Relaxed structures from a DFT study of interstitial Cl in amorphous In-Ga-Zn oxide (In:Ga:Zn = 4:1:1)

They can include metastable forms and reference structures, such as a clean host or a free molecule. Learned potentials proposed many of the starting structures, and made any amorphous part.

A periodic cell (ClGa12In48O102Zn12, charge -1), relaxed in r2SCAN:
175
Lattice="13.1748 0 0 0 13.1748 0 0 0 13.1748" pbc="T T T"
Zn 11.592 6.935 0.005
O 2.01 10.577 0.063
In 8.935 4.796 0.218
O 10.185 3.042 0.507
Ga 1.48 6.891 0.463
Ga 11.47 10.229 0.533
Zn 9.274 1.289 0.593
In 0.81 4.132 0.63
In 4.543 4.713 0.587
O 12.695 8.763 0.601
O 1.853 2.281 0.806
O 9.743 9.874 0.817
In 5.888 12.369 0.783
Zn 0.869 12.031 0.948
O 2.515 5.372 1.001
O 10.01 6.67 1.045
Ga 6.622 2.307 1.256
O 3.955 8.479 1.271
Ga 3.134 10.121 1.534
O 7.571 8.271 1.633
O 12.444 11.088 1.84
O 7.581 11.951 1.938
O 5.389 3.485 2.027
O 4.626 11.107 1.982
O 5.555 0.853 2.052
O 1.344 7.523 2.14
In 11.377 2.387 2.219
O 8.14 5.016 2.202
O 4.899 6.157 2.226
O 10.227 0.629 2.268
Ga 0.312 9.089 2.346
O 1.816 12.935 2.333
O 8.056 2.17 2.423
O 12.993 3.771 2.493
In 5.655 8.181 2.539
In 8.586 10.237 2.551
In 1.361 1.762 2.827
In 8.88 6.876 2.808
O 1.784 10.153 2.807
In 2.985 6.671 3.074
O 12.655 0.998 3.172
In 8.367 0.271 3.253
In 6.281 4.892 3.279
In 11.596 12.393 3.296
Zn 8.91 3.636 3.433
O 3.184 2.461 3.492
Ga 4.61 1.314 3.565
O 6.607 9.753 3.631
O 9.416 8.675 3.808
O 9.705 11.669 3.825
O 12.656 8.611 3.901
In 5.492 11.464 3.944
O 10.663 3.179 4.127
O 6.845 6.923 4.116
In 1.779 11.955 4.128
O 4.162 7.996 4.309
O 3.958 12.844 4.323
O 9.972 5.972 4.382
O 1.984 5.603 4.525
In 12.51 4.204 4.614
O 6.995 12.657 4.673
O 7.667 4.201 4.815
O 0.893 2.795 4.91
O 4.811 4.779 4.929
In 11.164 7.527 4.936
O 12.85 11.522 4.918
O 5.496 2.009 5.025
In 2.895 3.766 5.053
In 7.677 8.664 5.101
O 8.868 1.022 5.417
In 0.335 9.544 5.597
O 2.253 10.478 5.591
Zn 9.075 12.108 5.628
O 1.792 0.256 5.735
In 5.295 6.632 5.736
O 12.463 5.891 5.834
Zn 6.138 3.679 5.889
Zn 8.686 5.606 5.886
In 3.781 9.187 6.114
O 8.173 10.428 6.089
O 4.927 11.034 6.108
In 6.821 0.915 6.225
In 10.068 2.5 6.183
Ga 0.604 1.564 6.254
O 11.515 8.934 6.407
In 3.598 12.701 6.526
O 12.14 0.742 6.593
In 1.577 6.137 6.618
O 8.866 7.638 6.577
O 5.999 8.554 6.571
O 11.979 3.249 6.682
O 0.947 8.05 6.933
O 2.371 4.214 6.987
O 3.675 7.121 6.999
O 6.766 5.748 7.054
O 10.289 11.665 7.149
In 12.322 11.95 7.056
O 9.455 4.317 7.251
In 9.679 9.572 7.348
In 6.543 10.738 7.437
O 6.636 2.786 7.545
O 5.059 0.594 7.59
O 7.48 12.71 7.732
In 11.713 4.972 7.813
O 0.309 10.428 7.817
O 0.945 1.769 8.145
In 7.305 7.614 8.078
O 9.851 1.391 8.16
In 12.489 8.303 8.316
O 3.402 9.424 8.294
O 2.589 12.217 8.3
Zn 4.9 2.424 8.395
In 7.656 4.384 8.522
O 0.578 5.617 8.511
In 11.938 1.688 8.597
Ga 1.977 10.496 8.648
Zn 9.275 12.548 8.556
O 7.838 9.581 8.688
O 11.14 6.658 8.783
Ga 4.001 7.745 8.776
In 1.454 3.682 8.928
O 10.865 9.41 9.001
Ga 6.189 0.018 9.179
O 5.704 11.418 9.316
O 3.455 3.124 9.351
O 12.477 12.938 9.427
O 12.187 3.557 9.513
O 8.155 6.275 9.466
In 1.356 0.032 9.575
O 5.722 7.816 9.561
Ga 9.132 1.78 9.809
O 3.136 6.559 9.784
O 5.955 4.533 10.031
O 7.814 0.549 10.167
O 5.391 1.416 10.179
O 0.249 8.271 10.192
O 8.38 3.346 10.259
O 9.725 11.844 10.333
In 1.144 6.46 10.499
In 9.943 6.525 10.455
O 1.679 10.949 10.463
In 3.867 4.779 10.643
In 6.346 9.957 10.67
O 10.709 1.529 10.753
In 10.084 9.833 10.784
O 1.776 1.465 10.954
Zn 3.651 1.886 11.039
O 1.73 4.54 10.975
In 6.513 6.34 10.952
In 6.561 2.747 11.367
O 8.147 9.232 11.408
In 11.505 12.752 11.402
In 11.346 3.36 11.505
O 4.501 9.525 11.518
Zn 3.269 10.936 11.646
O 10.578 8.004 11.781
In 0.635 9.548 11.812
O 10.514 5.148 11.862
O 11.874 10.627 11.917
In 8.265 12.524 11.86
O 4.456 3.309 12.14
O 4.78 6.194 12.204
O 8.063 6.384 12.238
O 2.011 7.826 12.183
O 6.579 11.48 12.203
Zn 4 7.976 12.495
Cl 3.787 13.018 12.514
Ga 0.947 1.456 12.604
O 0.084 13.03 12.63
O 12.817 2.765 12.735
O 9.996 12.895 12.858
O 7.256 1.064 13.032
O 0.037 5.943 12.961
O 7.092 3.724 13.109
In 8.763 8.166 13.101

A periodic cell (ClGa12In48O102Zn12, charge -1), relaxed in HSE06:
175
Lattice="13.1748 0 0 0 13.1748 0 0 0 13.1748" pbc="T T T"
O 2.01 10.584 0.034
O 7.383 0.844 0.075
Zn 11.592 7.024 0.072
In 8.951 4.761 0.222
Ga 1.45 6.859 0.441
Ga 11.445 10.261 0.521
Zn 9.359 1.238 0.582
O 10.213 3.026 0.623
In 4.46 4.74 0.584
O 12.668 8.78 0.613
In 0.728 4.125 0.719
O 9.728 9.856 0.82
In 5.947 12.378 0.78
O 1.79 2.286 0.853
Zn 0.866 12.027 0.949
O 2.461 5.343 0.986
O 9.987 6.666 1.038
Ga 6.668 2.256 1.267
O 3.971 8.5 1.259
Ga 3.149 10.138 1.501
O 7.563 8.285 1.638
O 12.423 11.099 1.829
O 5.44 3.53 1.921
O 4.628 11.133 1.937
O 5.526 0.864 2.055
O 1.361 7.533 2.108
O 8.123 5.023 2.18
O 4.847 6.163 2.225
O 7.439 11.877 2.168
O 10.2 0.609 2.306
In 11.329 2.373 2.318
Ga 0.316 9.083 2.333
O 1.785 12.926 2.364
In 5.646 8.173 2.535
O 7.988 2.174 2.56
O 12.959 3.741 2.561
In 8.595 10.21 2.568
In 8.858 6.879 2.792
O 1.783 10.157 2.759
In 1.34 1.733 2.855
In 2.968 6.709 3.086
O 12.628 0.991 3.22
In 6.262 4.904 3.239
In 8.362 0.278 3.293
In 11.595 12.376 3.292
Zn 8.88 3.663 3.444
O 3.171 2.444 3.493
Ga 4.588 1.284 3.574
O 6.56 9.706 3.664
O 9.391 8.667 3.811
In 5.598 11.504 3.848
O 9.717 11.662 3.839
O 12.671 8.583 3.889
O 6.829 6.918 4.099
In 1.832 11.909 4.122
O 10.626 3.199 4.176
O 4.157 7.99 4.305
O 4.005 12.788 4.305
O 9.949 6.003 4.365
O 1.99 5.618 4.521
In 12.494 4.151 4.663
O 7.63 4.249 4.804
O 7.029 12.661 4.756
O 0.905 2.782 4.95
O 4.804 4.785 4.895
In 11.169 7.516 4.922
O 12.872 11.482 4.889
In 2.894 3.781 5.018
O 5.45 1.97 5.055
In 7.655 8.655 5.106
O 8.858 1.052 5.468
In 0.349 9.5 5.58
O 2.252 10.413 5.552
Zn 9.04 12.104 5.634
O 1.871 0.235 5.696
In 5.289 6.626 5.723
Zn 6.115 3.657 5.833
O 12.436 5.858 5.821
Zn 8.66 5.642 5.865
In 3.837 9.211 6.086
O 8.161 10.413 6.093
O 4.949 11.046 6.134
In 9.997 2.553 6.22
In 6.82 0.932 6.258
Ga 0.687 1.507 6.258
O 11.5 8.931 6.386
In 3.654 12.695 6.522
O 12.238 0.696 6.621
In 1.61 6.145 6.603
O 8.845 7.65 6.581
O 5.987 8.542 6.564
O 11.927 3.22 6.697
O 0.895 8.017 6.931
O 2.432 4.233 6.957
O 3.672 7.14 6.974
In 12.309 11.894 6.952
O 6.75 5.795 7.061
O 10.29 11.656 7.144
O 9.429 4.357 7.235
In 9.663 9.57 7.332
O 6.617 2.827 7.517
In 6.553 10.774 7.451
O 5.073 0.59 7.62
In 11.735 4.963 7.797
O 0.29 10.429 7.8
O 7.498 12.73 7.759
O 0.995 1.789 8.137
In 7.298 7.644 8.082
O 9.886 1.392 8.198
In 12.461 8.313 8.302
O 3.384 9.441 8.255
O 2.555 12.236 8.262
Zn 4.899 2.423 8.378
In 11.97 1.687 8.543
In 7.636 4.44 8.476
O 0.599 5.586 8.457
Ga 1.964 10.513 8.618
Zn 9.306 12.554 8.57
Ga 4.015 7.782 8.738
O 7.826 9.602 8.671
O 11.191 6.623 8.803
In 1.513 3.699 8.875
O 10.808 9.345 8.997
Ga 6.229 0.036 9.214
O 3.485 3.155 9.356
O 5.735 11.445 9.352
O 12.165 3.535 9.475
O 8.156 6.316 9.481
O 5.717 7.845 9.547
O 12.499 13.035 9.518
In 1.37 0.054 9.57
Ga 9.133 1.794 9.831
O 3.147 6.609 9.752
O 5.939 4.632 10.01
O 8.323 3.356 10.147
O 7.841 0.538 10.204
O 5.439 1.469 10.18
O 0.24 8.282 10.167
O 9.751 11.824 10.343
In 1.162 6.494 10.407
In 9.962 6.516 10.434
O 1.682 10.944 10.436
In 3.856 4.837 10.625
In 6.36 9.982 10.698
In 10.078 9.816 10.786
O 10.62 1.548 10.881
O 1.732 4.592 10.89
O 1.838 1.423 10.984
Zn 3.685 1.916 11.042
In 6.509 6.42 10.953
In 6.524 2.92 11.261
In 11.387 3.375 11.449
O 8.141 9.155 11.368
In 11.524 12.765 11.419
O 4.511 9.538 11.512
Zn 3.272 10.949 11.62
O 10.4 5.068 11.801
O 10.555 7.979 11.777
In 0.638 9.554 11.789
O 11.886 10.608 11.907
In 8.319 12.527 11.873
O 4.473 3.377 12.113
O 4.757 6.21 12.196
O 1.971 7.811 12.172
O 7.963 6.348 12.328
O 6.687 11.418 12.257
Zn 3.973 7.997 12.488
Cl 3.878 13.011 12.48
Ga 0.953 1.479 12.601
O 12.875 2.83 12.643
O 0.08 13.063 12.66
O 10.063 12.785 12.898
O 7.262 3.5 13.054
O 13.144 5.921 13.052
In 8.734 8.139 13.095

A periodic cell (Ga12In48O102Zn12), relaxed in r2SCAN:
174
Lattice="13.1748 0 0 0 13.1748 0 0 0 13.1748" pbc="T T T"
In 1.098 4.081 0.098
O 1.951 10.671 0.118
In 8.851 4.834 0.225
O 10.133 3.083 0.423
Zn 9.168 1.381 0.546
Ga 11.401 10.048 0.516
In 4.609 4.716 0.632
Ga 1.374 6.918 0.557
O 12.674 8.661 0.633
O 9.636 9.876 0.744
In 5.666 12.404 0.684
O 1.886 2.16 0.761
O 2.502 5.386 1.011
O 9.937 6.656 1.041
Zn 0.7 11.921 1.101
Ga 6.594 2.292 1.286
O 3.92 8.496 1.298
Ga 3.082 10.12 1.542
O 7.5 8.24 1.636
O 12.299 10.884 1.908
O 7.516 12.006 1.864
O 4.529 11.149 2.01
O 5.525 0.869 2.066
In 11.303 2.584 2.092
O 5.406 3.467 2.127
O 1.376 7.633 2.208
O 8.208 2.071 2.288
O 8.13 4.977 2.254
O 4.872 6.143 2.269
Ga 0.236 9.137 2.398
O 10.682 0.695 2.532
O 13.04 3.612 2.459
In 8.477 10.249 2.489
In 5.594 8.181 2.569
O 1.664 10.389 2.745
O 0.636 13.142 2.742
In 1.262 1.983 2.775
In 8.84 6.88 2.821
In 2.943 6.614 3.104
In 8.42 0.214 3.231
In 6.263 4.908 3.348
In 11.662 12.253 3.391
O 3.128 2.471 3.463
Zn 8.884 3.61 3.485
Ga 4.577 1.342 3.57
O 6.547 9.776 3.623
O 9.362 8.706 3.774
O 9.653 11.688 3.792
In 5.431 11.509 3.918
O 12.639 8.609 3.968
O 10.675 3.192 4.104
O 6.812 6.921 4.147
In 1.702 12.023 4.24
O 3.804 12.856 4.24
O 4.104 7.961 4.343
O 9.918 5.984 4.408
O 1.893 5.522 4.507
O 6.912 12.745 4.615
In 12.505 4.181 4.67
O 0.74 2.611 4.825
O 7.62 4.123 4.848
O 4.755 4.766 4.983
In 11.114 7.532 4.973
O 12.788 11.532 5.045
O 5.35 1.995 5.109
In 2.867 3.723 5.063
In 7.641 8.692 5.094
O 8.854 1.013 5.413
O 2.204 10.43 5.564
In 0.292 9.533 5.683
Zn 9.084 12.121 5.658
In 5.252 6.632 5.769
O 1.773 0.271 5.851
Zn 8.641 5.588 5.913
O 12.417 5.874 5.872
Zn 6.072 3.669 5.961
In 3.745 9.181 6.143
O 8.14 10.461 6.068
O 4.884 11.062 6.087
In 6.784 0.921 6.243
In 10.07 2.455 6.233
Ga 0.563 1.57 6.358
O 11.471 8.925 6.45
In 1.488 6.104 6.627
O 8.816 7.644 6.567
O 5.944 8.563 6.572
In 3.587 12.715 6.568
O 12.107 0.711 6.679
O 11.983 3.235 6.697
O 2.024 4.084 6.877
O 3.607 7.044 7.028
O 0.887 8.007 6.984
O 6.742 5.722 7.053
O 10.237 11.669 7.217
In 12.277 11.931 7.249
O 9.439 4.29 7.269
In 9.634 9.567 7.363
In 6.508 10.741 7.437
O 5.031 0.588 7.641
O 6.588 2.758 7.598
O 7.437 12.707 7.737
In 11.672 4.95 7.856
O 0.314 10.397 7.879
In 7.259 7.612 8.081
O 9.821 1.373 8.2
O 0.899 1.728 8.251
O 3.357 9.358 8.308
O 2.582 12.181 8.317
In 12.454 8.294 8.384
Zn 4.815 2.37 8.51
In 7.623 4.346 8.551
O 0.566 5.604 8.618
O 7.826 9.573 8.649
Zn 9.187 12.508 8.635
In 11.898 1.627 8.702
Ga 1.987 10.475 8.737
O 11.101 6.646 8.819
Ga 3.92 7.665 8.805
In 1.389 3.669 8.947
O 10.844 9.444 9.02
Ga 6.14 0 9.221
O 3.387 3.3 9.22
O 5.68 11.392 9.324
O 12.165 3.532 9.544
O 8.092 6.246 9.452
O 12.491 12.894 9.518
In 1.405 0.011 9.64
O 5.658 7.799 9.555
Ga 9.088 1.746 9.848
O 3.122 6.474 9.876
O 5.931 4.476 10.098
O 7.794 0.484 10.183
O 0.282 8.301 10.218
O 5.32 1.38 10.251
O 8.366 3.321 10.311
O 9.691 11.826 10.436
In 9.859 6.513 10.469
O 1.727 11.002 10.531
In 1.144 6.475 10.588
In 3.835 4.634 10.724
In 6.238 9.94 10.723
O 10.685 1.495 10.782
In 10.011 9.797 10.796
In 6.435 6.338 10.94
O 1.955 1.297 11.111
O 1.686 4.51 11.183
O 8.056 9.111 11.328
In 6.523 2.741 11.404
In 11.298 3.349 11.526
In 11.443 12.706 11.491
O 4.381 9.575 11.565
Zn 3.857 1.344 11.72
O 10.515 7.987 11.797
In 0.684 9.599 11.827
Zn 3.353 11.208 11.807
O 10.503 5.162 11.88
In 8.214 12.508 11.945
O 11.84 10.582 11.953
O 4.747 6.173 12.237
O 8.017 6.358 12.198
O 4.4 3.206 12.258
O 1.96 7.827 12.264
O 6.607 11.376 12.271
Zn 3.943 7.98 12.504
Ga 0.909 1.304 12.62
O 4.032 12.819 12.57
O 12.819 2.686 12.695
O 13.148 12.949 12.768
O 7.174 1.14 12.964
O 0.015 5.921 12.964
O 9.921 12.986 12.967
Zn 11.521 6.836 13.137
In 8.665 8.149 13.084
O 7.002 3.77 13.169
